Relaxed crystal structures

Y4RhAl12 (Im-3m), relaxed in r2SCAN:
{"group": "Im-3m", "cell": {"a": 8.598}, "sites": [["Y", "8c", 0.25, 0.25, 0.25], ["Rh", "2a", 0, 0, 0], ["Al", "12d", 0.25, 0, 0.5], ["Al", "12e", 0.2864, 0, 0]]}

Mg4RhPd6As6 (Im-3m), relaxed in r2SCAN:
{"group": "Im-3m", "cell": {"a": 8.232}, "sites": [["Mg", "8c", 0.25, 0.25, 0.25], ["Rh", "2a", 0, 0, 0], ["Pd", "12d", 0.25, 0, 0.5], ["As", "12e", 0.3067, 0, 0]]}

La4RhH12 (Im-3m), relaxed in r2SCAN:
{"group": "Im-3m", "cell": {"a": 7.369}, "sites": [["La", "8c", 0.25, 0.25, 0.25], ["Rh", "2a", 0, 0, 0], ["H", "12d", 0.25, 0, 0.5], ["H", "12e", 0.2364, 0, 0]]}

Y4RhH12 (Im-3m), relaxed in r2SCAN:
{"group": "Im-3m", "cell": {"a": 6.944}, "sites": [["Y", "8c", 0.25, 0.25, 0.25], ["Rh", "2a", 0, 0, 0], ["H", "12d", 0.25, 0, 0.5], ["H", "12e", 0.2493, 0, 0]]}

Zr4RhH12 (Im-3m), relaxed in r2SCAN:
{"group": "Im-3m", "cell": {"a": 6.563}, "sites": [["Zr", "8c", 0.25, 0.25, 0.25], ["Rh", "2a", 0, 0, 0], ["H", "12d", 0.25, 0, 0.5], ["H", "12e", 0.2606, 0, 0]]}

Ca4RhH12 (Im-3m), relaxed in r2SCAN:
{"group": "Im-3m", "cell": {"a": 7.049}, "sites": [["Ca", "8c", 0.25, 0.25, 0.25], ["Rh", "2a", 0, 0, 0], ["H", "12d", 0.25, 0, 0.5], ["H", "12e", 0.2339, 0, 0]]}

Ac4RhH12 (Im-3m), relaxed in r2SCAN:
{"group": "Im-3m", "cell": {"a": 7.649}, "sites": [["Ac", "8c", 0.25, 0.25, 0.25], ["Rh", "2a", 0, 0, 0], ["H", "12d", 0.25, 0, 0.5], ["H", "12e", 0.2302, 0, 0]]}

Mg4RhCu6Si6 (Im-3m), relaxed in PBEsol:
{"group": "Im-3m", "cell": {"a": 7.83}, "sites": [["Mg", "8c", 0.25, 0.25, 0.25], ["Rh", "2a", 0, 0, 0], ["Cu", "12d", 0.25, 0, 0.5], ["Si", "12e", 0.3129, 0, 0]]}

Mg4RhCu6P6 (Im-3m), relaxed in PBEsol:
{"group": "Im-3m", "cell": {"a": 7.755}, "sites": [["Mg", "8c", 0.25, 0.25, 0.25], ["Rh", "2a", 0, 0, 0], ["Cu", "12d", 0.25, 0, 0.5], ["P", "12e", 0.3106, 0, 0]]}

Mg4RhPt6Si6 (Im-3m), relaxed in r2SCAN:
{"group": "Im-3m", "cell": {"a": 8.006}, "sites": [["Mg", "8c", 0.25, 0.25, 0.25], ["Rh", "2a", 0, 0, 0], ["Pt", "12d", 0.25, 0, 0.5], ["Si", "12e", 0.3135, 0, 0]]}

Mg4RhPt6As6 (Im-3m), relaxed in r2SCAN:
{"group": "Im-3m", "cell": {"a": 8.261}, "sites": [["Mg", "8c", 0.25, 0.25, 0.25], ["Rh", "2a", 0, 0, 0], ["Pt", "12d", 0.25, 0, 0.5], ["As", "12e", 0.3084, 0, 0]]}

Li4RhPd6P6 (Im-3m), relaxed in r2SCAN:
{"group": "Im-3m", "cell": {"a": 7.842}, "sites": [["Li", "8c", 0.25, 0.25, 0.25], ["Rh", "2a", 0, 0, 0], ["Pd", "12d", 0.25, 0, 0.5], ["P", "12e", 0.3119, 0, 0]]}

Mg4RhAu6Ga6 (Im-3m), relaxed in r2SCAN:
{"group": "Im-3m", "cell": {"a": 8.34}, "sites": [["Mg", "8c", 0.25, 0.25, 0.25], ["Rh", "2a", 0, 0, 0], ["Au", "12d", 0.25, 0, 0.5], ["Ga", "12e", 0.2969, 0, 0]]}

Mg4RhAu6Ga6 (Im-3m), relaxed in PBEsol:
{"group": "Im-3m", "cell": {"a": 8.313}, "sites": [["Mg", "8c", 0.25, 0.25, 0.25], ["Rh", "2a", 0, 0, 0], ["Au", "12d", 0.25, 0, 0.5], ["Ga", "12e", 0.2962, 0, 0]]}

Li4RhAu6Ge6 (Im-3m), relaxed in PBEsol:
{"group": "Im-3m", "cell": {"a": 8.243}, "sites": [["Li", "8c", 0.25, 0.25, 0.25], ["Rh", "2a", 0, 0, 0], ["Au", "12d", 0.25, 0, 0.5], ["Ge", "12e", 0.299, 0, 0]]}

Li4RhAu6Ge6 (Im-3m), relaxed in r2SCAN:
{"group": "Im-3m", "cell": {"a": 8.289}, "sites": [["Li", "8c", 0.25, 0.25, 0.25], ["Rh", "2a", 0, 0, 0], ["Au", "12d", 0.25, 0, 0.5], ["Ge", "12e", 0.2991, 0, 0]]}

Li4RhAu6Si6 (Im-3m), relaxed in r2SCAN:
{"group": "Im-3m", "cell": {"a": 8.085}, "sites": [["Li", "8c", 0.25, 0.25, 0.25], ["Rh", "2a", 0, 0, 0], ["Au", "12d", 0.25, 0, 0.5], ["Si", "12e", 0.302, 0, 0]]}
